Relaxed structures from a DFT study of Al on Si's site next to interstitial H in SiC (P63mc)

They can include metastable forms and reference structures, such as a clean host or a free molecule. Learned potentials proposed many of the starting structures, and made any amorphous part.

A periodic cell (AlC80HSi79, charge -2), relaxed in r2SCAN:
161
Lattice="-6.1558 10.6621 0 7.6947 -2.6655 -10.0771 -12.3115 -5.3311 0" pbc="T T T"
Si 0.004 -5.329 -10.071
Si -7.695 -2.663 -10.075
Si -4.618 -2.666 -10.071
Si -1.533 -2.664 -10.07
Si 1.54 -2.666 -10.074
Si -9.24 -0.003 -10.06
Si -6.159 0.001 -10.074
Si -3.076 -0.002 -10.075
Si 0.001 0.006 -10.061
Si 6.152 0 -10.07
Si -10.772 2.66 -10.07
Si -7.698 2.662 -10.071
Si 1.547 2.66 -10.075
Si -3.071 5.327 -10.061
C -6.159 -5.332 -8.182
C -3.075 -5.328 -8.186
C -7.681 -2.663 -8.195
C -4.614 -2.666 -8.184
C -1.536 -2.661 -8.184
C 1.542 -2.666 -8.187
C 4.611 -2.66 -8.19
C -9.254 -0.009 -8.183
C -6.16 0 -8.186
C -3.085 -0.009 -8.187
C -0.001 0.021 -8.185
C 3.081 -0.01 -8.197
C -1.596 2.634 -8.244
C 1.587 2.639 -8.222
C -10.772 2.673 -8.183
C -7.7 2.664 -8.184
C -4.63 2.665 -8.19
C -6.15 5.329 -8.183
C -3.052 5.316 -8.178
C -0.003 5.394 -8.243
Si -4.616 -6.218 -7.556
Si -6.155 -3.552 -7.555
Si -3.073 -3.551 -7.557
Si 0.004 -3.552 -7.559
Si -7.716 -0.886 -7.559
Si -4.621 -0.89 -7.557
Si -1.527 -0.875 -7.556
Si 1.528 -0.875 -7.561
Si 4.608 -0.892 -7.555
Si -9.242 1.761 -7.556
Si -6.163 1.778 -7.558
Si -3.089 1.774 -7.569
Si 3.095 1.767 -7.559
Si -7.692 4.442 -7.558
Si -4.596 4.445 -7.559
Si -3.073 7.09 -7.56
Si -0.005 7.116 -7.566
Si -0.013 1.878 -7.523
Si -1.431 4.38 -7.528
Si 1.444 4.402 -7.522
H -0.01 3.559 -6.96
C -7.694 -6.232 -5.66
C -9.16 -3.596 -5.699
C -6.14 -3.552 -5.661
C -3.076 -3.559 -5.662
C -7.697 -0.888 -5.662
C -4.62 -0.889 -5.662
C -1.552 -0.909 -5.66
C 1.536 -0.887 -5.664
C -10.76 -0.789 -5.666
C -0.082 1.715 -5.667
C -12.323 1.788 -5.664
C -9.225 1.798 -5.66
C -6.163 1.778 -5.662
C -3.1 1.778 -5.667
C -10.773 4.444 -5.661
C -7.692 4.45 -5.662
C -4.62 4.443 -5.661
C -6.154 7.109 -5.663
C -3.081 7.108 -5.661
C -1.555 4.45 -5.633
Si -9.228 -5.32 -5.051
Si -7.7 -2.677 -5.051
Si -6.16 -5.331 -5.044
Si -4.613 -2.666 -5.043
Si -1.541 -2.67 -5.041
Si -12.301 0.003 -5.038
Si -9.241 0.013 -5.042
Si -6.163 -0.003 -5.042
Si -3.079 0.003 -5.046
Si -0.015 -0.001 -5.043
Si -10.778 2.662 -5.045
Si -7.696 2.672 -5.042
Si -4.622 2.664 -5.043
Si -1.539 2.653 -5.039
Al 1.533 2.668 -5.043
Si -9.235 5.33 -5.04
Si -6.152 5.334 -5.041
Si -3.078 5.332 -5.034
Si -4.614 8.004 -5.045
Si -1.54 7.996 -5.041
C -9.237 -5.33 -3.15
C -7.696 -2.666 -3.15
C -4.618 -2.665 -3.157
C -6.156 -0.001 -3.151
C -3.079 0.001 -3.154
C -10.776 2.663 -3.152
C -7.694 2.666 -3.154
C -4.619 2.665 -3.151
C -12.316 5.33 -3.153
C -9.236 5.329 -3.152
C -6.156 5.332 -3.152
C -7.695 7.994 -3.151
C -4.617 7.997 -3.155
C -10.772 -2.666 -3.056
C -12.313 0.001 -3.139
C -9.229 0.002 -3.141
C -0.001 -0.004 -3.144
C -13.854 2.665 -3.148
C -1.543 2.663 -3.139
C -3.082 5.333 -3.142
Si -10.774 -4.431 -2.509
Si -7.702 -4.441 -2.522
Si -12.301 -1.785 -2.508
Si -9.244 -1.783 -2.509
Si -6.159 -1.78 -2.519
Si -3.081 -1.776 -2.524
Si -13.848 0.886 -2.517
Si -10.772 0.883 -2.517
Si -7.696 0.887 -2.515
Si -4.617 0.887 -2.522
Si -1.535 0.888 -2.518
Si -9.235 3.548 -2.523
Si -15.392 3.558 -2.519
Si -12.313 3.552 -2.521
Si -6.157 3.552 -2.52
Si -3.076 3.553 -2.517
Si -10.777 6.221 -2.524
Si -7.695 6.218 -2.516
Si -4.616 6.223 -2.517
Si -6.152 8.888 -2.52
C -10.773 -4.453 -0.608
C -12.32 -1.773 -0.606
C -9.223 -1.772 -0.607
C -6.151 -1.779 -0.623
C -13.849 0.89 -0.622
C -10.771 0.886 -0.619
C -7.691 0.892 -0.621
C -4.616 0.887 -0.629
C -1.539 0.887 -0.619
C -9.234 3.546 -0.636
C -15.391 3.552 -0.623
C -12.312 3.553 -0.624
C -6.156 3.55 -0.633
C -3.08 3.554 -0.622
C -13.854 6.22 -0.623
C -10.78 6.223 -0.638
C -7.696 6.218 -0.626
C -4.614 6.222 -0.63
C -9.239 8.888 -0.638
C -6.151 8.884 -0.633
Si -10.771 -2.666 -0.002
Si -3.08 -0.003 0.001
Si -4.62 2.663 0.001
Si -12.314 5.333 0
Si -9.247 5.324 -0.013
Si -7.697 8.008 -0.011
